Relaxed surfaces of Bi12SiO20 (I23)

Miller indices refer to the conventional cell with roughly a = 10.1 Å. A slab's termination, or an adsorbate's site, needn't be the most stable one. Unless it was free, the lattice is the bulk crystal's, which may come from another functional.

A (110) slab with H added as an adsorbate (Bi24HO40Si2, net moment 1 μB), relaxed in r2SCAN with the first 19 atoms held:
67
Lattice="8.7873 0 0 -2.9291 8.2847 0 0 0 28.9005" pbc="T T F"
Bi 8.181 0.895 6.248
O 1.286 2.175 6.466
O -2.112 7.801 6.827
O 6.961 4.438 6.897
O 3.952 0.492 7.037
Bi 0.303 3.93 7.418
Bi 2.15 6.967 7.463
O 3.851 8.141 7.613
Bi 2.2 0.801 8.01
O -0.746 2.151 8.024
Bi 6.105 5.861 8.106
O 3.421 5.091 8.378
Bi 5.786 2.298 8.572
O -0.702 6.568 8.738
O 1.261 3.929 9.479
O 1.801 7.391 9.528
O 3.623 2.672 9.613
O 6.397 4.114 9.609
Si 2.919 4.158 9.605
O 6.406 1.423 10.408
Bi 0.063 6.379 10.659
Bi 3.647 7.524 10.684
Bi 0.051 2.034 11.021
O 3.254 4.91 11.031
O 2.327 0.028 11.288
O 6.573 6.167 11.493
Bi 5.906 4.202 11.707
Bi 3.651 1.463 12.056
O -0.84 3.544 12.179
O 2.3 7.65 12.264
O 8.149 0.531 12.446
O 1.723 2.474 12.432
Bi 1.94 4.563 13.121
Bi -2.199 7.495 13.317
O 3.658 3.743 13.974
O 4.71 6.614 13.988
O 3.538 0.584 14.059
O 6.548 4.633 14.319
Bi 3.073 8.079 14.313
Bi -1.005 2.921 14.655
O 0.697 4.074 14.943
O 2.201 6.297 15.031
Bi 4.77 4.88 15.411
O 0.861 0.448 15.51
Bi 3.034 1.679 15.779
Bi 0.198 6.464 15.804
O 5.137 2.469 15.954
O 7.186 0.292 16.525
Si -0.008 0.074 16.848
O 0.872 8.266 16.789
O 7.609 3.292 16.866
O 6.083 6.732 17.157
Bi 6.11 1.991 17.74
O 0.625 5.645 17.672
Bi 0.74 3.41 17.95
O 0.441 0.969 18.126
O 5.415 4.06 18.532
Bi 2.565 6.566 18.592
O 3.545 2.169 18.769
Bi 6.427 5.851 19.057
O 2.192 4.651 19.544
Bi 2.708 0.402 19.591
O -0.563 3.674 19.612
O 4.511 6.064 19.917
O 1.636 7.739 19.983
Bi 3.987 3.817 20.163
H 0.024 4.053 20.278

A (110) slab with H added as an adsorbate (Bi24HO40Si2, net moment 1 μB), relaxed in r2SCAN with the first 19 atoms held:
67
Lattice="8.7873 0 0 -2.9291 8.2847 0 0 0 28.9005" pbc="T T F"
Bi 8.181 0.895 6.248
O 1.286 2.175 6.466
O -2.112 7.801 6.827
O 6.961 4.438 6.897
O 3.952 0.492 7.037
Bi 0.303 3.93 7.418
Bi 2.15 6.967 7.463
O 3.851 8.141 7.613
Bi 2.2 0.801 8.01
O -0.746 2.151 8.024
Bi 6.105 5.861 8.106
O 3.421 5.091 8.378
Bi 5.786 2.298 8.572
O -0.702 6.568 8.738
O 1.261 3.929 9.479
O 1.801 7.391 9.528
O 3.623 2.672 9.613
O 6.397 4.114 9.609
Si 2.919 4.158 9.605
O 6.409 1.418 10.398
Bi 0.053 6.369 10.665
Bi 3.659 7.529 10.682
Bi 0.067 2.05 10.959
O 3.251 4.894 11.039
O 2.334 0.031 11.275
O 6.592 6.187 11.492
Bi 5.954 4.219 11.732
Bi 3.667 1.471 11.991
O -0.79 3.577 12.098
O 2.291 7.659 12.266
O 8.123 0.525 12.357
O 1.736 2.459 12.409
Bi 2.008 4.532 13.128
Bi -2.237 7.563 13.32
O 4.67 6.587 13.925
O 3.571 0.61 14.047
O 3.666 3.681 14.064
O 6.611 4.63 14.284
Bi 2.981 8.063 14.297
Bi -0.973 2.784 14.614
O 0.698 3.992 14.922
O 2.148 6.319 15.068
O 0.419 0.763 15.25
Bi 4.952 5.048 15.446
Bi 3.017 1.863 15.626
Bi 0.051 6.229 15.718
O 5.071 2.265 16.074
O 6.308 6.706 16.514
Si 5.854 8.272 16.649
O 7.132 0.066 16.795
O 7.586 3.102 16.781
O 0.401 8.224 16.772
O 0.579 5.576 17.625
Bi 6.156 1.846 17.818
O 0.7 0.746 17.908
Bi 0.662 3.371 18.038
Bi 2.915 6.304 18.317
Bi -0.175 8.18 18.795
O 5.186 3.985 18.859
O 3.208 1.95 18.968
O 1.972 7.87 19.219
O -0.793 3.435 19.517
O 2.201 4.606 19.529
Bi 6.75 5.154 19.728
O 4.427 6.334 19.973
Bi 3.73 3.464 20.286
H 4.228 7.093 20.534
